Relaxed structures: BaCoS2O8

In BaCoS2O8, a fraction x of the S atoms was replaced by Se. Every composition used one cell of 12 atoms with 2 of these sites, and the atoms and the lattice relaxed.

BaCoS2O8 (C2/m), spin-polarized, relaxed in PBEsol (VASP):
{"group": "C2/m", "cell": {"a": 8.22, "b": 5.217, "c": 7.672, "beta": 95.25}, "sites": [["Ba", "2a", 0, 0, 0], ["Co", "2c", 0, 0, 0.5], ["O", "4i", 0.1869, 0.5, 0.1125], ["O", "4i", 0.2402, 0, 0.5669], ["O", "8j", 0.0245, 0.2665, 0.3036], ["S", "4i", 0.1288, 0.5, 0.2915]]}

BaCoSeSO8 (Cm), spin-polarized, relaxed in PBEsol (VASP) (doubtful: two programs disagree under PBEsol):
{"group": "Cm", "cell": {"a": 8.271, "b": 5.384, "c": 7.685, "beta": 95.07}, "sites": [["Ba", "2a", 0.4969, 0.5, 0.0091], ["Co", "2a", 0.4993, 0.5, 0.4975], ["O", "2a", 0.1835, 0.5, 0.1149], ["O", "2a", 0.2357, 0, 0.5339], ["O", "2a", 0.2577, 0.5, 0.4334], ["O", "2a", 0.3067, 0, 0.9051], ["O", "4b", 0.0216, 0.2736, 0.3065], ["O", "4b", 0.4895, 0.2555, 0.6976], ["S", "2a", 0.1258, 0.5, 0.2934], ["Se", "2a", 0.3721, 0, 0.7045]]}

BaCoSe2O8 (C2/m), spin-polarized, relaxed in PBEsol (GPAW) (doubtful: two programs disagree under PBEsol):
{"group": "C2/m", "cell": {"a": 8.439, "b": 5.488, "c": 7.768, "beta": 94.15}, "sites": [["Ba", "2a", 0, 0, 0], ["Co", "2c", 0, 0, 0.5], ["O", "4i", 0.1902, 0.5, 0.0998], ["O", "4i", 0.2391, 0, 0.5391], ["O", "8j", 0.0087, 0.2503, 0.3056], ["Se", "4i", 0.1254, 0.5, 0.2981]]}
